Relaxed structures: Hf(0001) on C-ended Ti3AlC(001) (antiperovskite structure)

The metal film is strained to fit the substrate, and the learned potential PET-MAD placed it. DFT then relaxed the substrate's upper half and the film's two nearest planes, with the rest of the film rigid.

The interface (12 Al, 12 C, 48 Hf and 36 Ti atoms), relaxed in r2SCAN+rVV10:
108
Lattice="4.1604 8.3208 0 -8.3208 8.3208 0 0 0 27.2761" pbc="T T F"
Ti -2.081 2.08 5.5
Ti -6.241 6.24 5.5
Ti -2.081 6.24 5.5
Ti 2.08 6.24 5.5
Ti -6.241 10.401 5.5
Ti -2.081 10.401 5.5
Al 0 0 5.611
Al -4.16 4.16 5.611
Al 0 4.16 5.611
Al -4.161 8.321 5.611
Al 0 8.321 5.611
Al -4.16 12.481 5.611
C -2.08 2.08 7.549
Ti 0 2.08 7.549
Ti -2.08 4.16 7.549
Ti 2.08 4.16 7.549
C -6.241 6.24 7.549
Ti -4.16 6.24 7.549
C -2.08 6.24 7.549
Ti 0 6.241 7.549
C 2.08 6.24 7.549
Ti -6.241 8.321 7.549
Ti -2.08 8.321 7.549
Ti 2.08 8.321 7.549
C -6.241 10.401 7.549
Ti -4.16 10.401 7.549
C -2.08 10.401 7.549
Ti 0 10.401 7.549
Ti -2.08 12.481 7.549
Ti -4.16 14.561 7.549
Ti -2.049 2.101 9.613
Al 0.008 4.17 9.622
Ti -2.09 6.22 9.592
Ti -6.22 6.26 9.595
Al -8.307 8.311 9.613
Al -4.171 8.317 9.602
Al -0.021 8.342 9.631
Ti -6.278 10.383 9.607
Al 0.013 12.445 9.611
Al -4.195 12.504 9.615
Ti 2.054 6.274 9.66
Ti -2.094 10.391 9.65
Ti 2.075 8.338 11.597
Ti -4.199 10.46 11.579
Ti -2.145 12.461 11.563
Ti 0.032 1.971 11.732
C -2.053 2.086 11.728
Ti 1.945 4.19 11.707
Ti -4.15 6.085 11.682
C -2.091 6.229 11.652
Ti -0.024 6.371 11.692
Ti -2.279 8.319 11.713
C -6.248 10.406 11.715
Ti -0.002 10.467 11.729
C -2.061 14.535 11.67
Ti -4.157 14.67 11.704
Ti -1.924 4.146 11.758
Ti -6.117 8.3 11.753
C 2.078 6.258 11.948
C -2.109 10.39 11.916
Hf -2.141 6.212 13.854
Hf -6.168 10.512 13.949
Hf -1.954 14.203 13.864
Hf -0.714 8.941 14.023
Hf 2.27 10.191 13.975
Hf -2.83 10.991 14.082
Hf -4.81 13.248 14.1
Hf 0.081 4.359 14.229
Hf 1.552 7.13 14.151
Hf -7.979 8.07 14.17
Hf -4.257 8.215 14.193
Hf 0.127 12.195 14.176
Hf -2.325 3.553 16.632
Hf -4.086 6.074 16.596
Hf -0.894 6.295 16.606
Hf -2.609 8.886 16.606
Hf 0.465 9.091 16.631
Hf -4.536 11.458 16.616
Hf -3.184 14.302 16.639
Hf 0.652 2.975 16.741
Hf 2.072 5.716 16.686
Hf -5.968 8.719 16.659
Hf -1.36 11.688 16.698
Hf 3.374 8.63 16.763
Hf -0.948 2.3 19.219
Hf -2.681 5.074 19.219
Hf 0.439 5.074 19.219
Hf -7.535 7.847 19.219
Hf -4.415 7.847 19.219
Hf -1.295 7.847 19.219
Hf 1.826 7.847 19.219
Hf -6.148 10.621 19.219
Hf -3.028 10.621 19.219
Hf 0.092 10.621 19.219
Hf -4.761 13.395 19.219
Hf -1.641 13.395 19.219
Hf -2.566 3.225 21.732
Hf 0.555 3.225 21.732
Hf -4.299 5.998 21.732
Hf -1.179 5.998 21.732
Hf 1.941 5.998 21.732
Hf -6.033 8.772 21.732
Hf -2.912 8.772 21.732
Hf 0.208 8.772 21.732
Hf 3.328 8.772 21.732
Hf -4.646 11.545 21.732
Hf -1.526 11.545 21.732
Hf -3.259 14.319 21.732

The substrate's slab alone (12 Al, 12 C and 36 Ti atoms), relaxed in r2SCAN+rVV10:
60
Lattice="4.1604 8.3208 0 -8.3208 8.3208 0 0 0 27.2761" pbc="T T F"
Ti -2.081 2.08 5.5
Ti -6.241 6.24 5.5
Ti -2.081 6.24 5.5
Ti 2.08 6.24 5.5
Ti -6.241 10.401 5.5
Ti -2.081 10.401 5.5
Al 0 0 5.611
Al -4.16 4.16 5.611
Al 0 4.16 5.611
Al -4.161 8.321 5.611
Al 0 8.321 5.611
Al -4.16 12.481 5.611
C -2.08 2.08 7.549
Ti 0 2.08 7.549
Ti -2.08 4.16 7.549
Ti 2.08 4.16 7.549
C -6.241 6.24 7.549
Ti -4.16 6.24 7.549
C -2.08 6.24 7.549
Ti 0 6.241 7.549
C 2.08 6.24 7.549
Ti -6.241 8.321 7.549
Ti -2.08 8.321 7.549
Ti 2.08 8.321 7.549
C -6.241 10.401 7.549
Ti -4.16 10.401 7.549
C -2.08 10.401 7.549
Ti 0 10.401 7.549
Ti -2.08 12.481 7.549
Ti -4.16 14.561 7.549
Al 0 0 9.635
Ti -2.081 2.08 9.614
Al -4.161 4.16 9.635
Al 0 4.16 9.636
Ti -6.241 6.24 9.614
Ti -2.081 6.24 9.614
Ti 2.08 6.24 9.614
Al -4.161 8.32 9.635
Al -0.001 8.32 9.636
Ti -6.241 10.401 9.614
Ti -2.081 10.401 9.614
Al -4.161 12.481 9.635
Ti -2.081 4.16 11.549
Ti 2.08 4.16 11.549
Ti -6.241 8.32 11.549
Ti -2.081 8.32 11.549
Ti 2.079 8.32 11.549
Ti -2.081 12.481 11.549
Ti -0.001 2.08 11.551
Ti -4.161 6.24 11.551
Ti -0.001 6.24 11.551
Ti -4.161 10.401 11.551
Ti -0.001 10.401 11.551
Ti -4.161 14.561 11.551
C -2.081 2.08 11.861
C -6.241 6.24 11.861
C -2.081 6.24 11.861
C 2.079 6.24 11.861
C -6.241 10.401 11.861
C -2.081 10.401 11.861

The strained film alone (48 Hf atoms), relaxed in r2SCAN+rVV10:
48
Lattice="4.1604 8.3208 0 -8.3208 8.3208 0 0 0 27.2761" pbc="T T F"
Hf -0.958 2.222 14.198
Hf -2.691 4.996 14.198
Hf 0.429 4.996 14.198
Hf -7.545 7.769 14.198
Hf -4.425 7.769 14.198
Hf -1.304 7.769 14.198
Hf 1.816 7.769 14.198
Hf -6.158 10.543 14.198
Hf -3.038 10.543 14.198
Hf 0.083 10.543 14.198
Hf -4.771 13.316 14.198
Hf -1.651 13.316 14.198
Hf -2.488 3.183 16.567
Hf 0.633 3.183 16.567
Hf -4.221 5.957 16.567
Hf -1.101 5.957 16.567
Hf 2.02 5.957 16.567
Hf -5.955 8.73 16.567
Hf -2.834 8.73 16.567
Hf 0.286 8.73 16.567
Hf 3.406 8.73 16.567
Hf -4.568 11.504 16.567
Hf -1.447 11.504 16.567
Hf -3.181 14.278 16.567
Hf -1.02 2.189 19.2
Hf -2.754 4.962 19.2
Hf 0.367 4.962 19.2
Hf -7.607 7.736 19.2
Hf -4.487 7.736 19.2
Hf -1.367 7.736 19.2
Hf 1.754 7.736 19.2
Hf -6.22 10.509 19.2
Hf -3.1 10.509 19.2
Hf 0.02 10.509 19.2
Hf -4.834 13.283 19.2
Hf -1.713 13.283 19.2
Hf -2.638 3.113 21.714
Hf 0.482 3.113 21.714
Hf -4.371 5.887 21.714
Hf -1.251 5.887 21.714
Hf 1.869 5.887 21.714
Hf -6.105 8.66 21.714
Hf -2.985 8.66 21.714
Hf 0.136 8.66 21.714
Hf 3.256 8.66 21.714
Hf -4.718 11.434 21.714
Hf -1.598 11.434 21.714
Hf -3.331 14.207 21.714
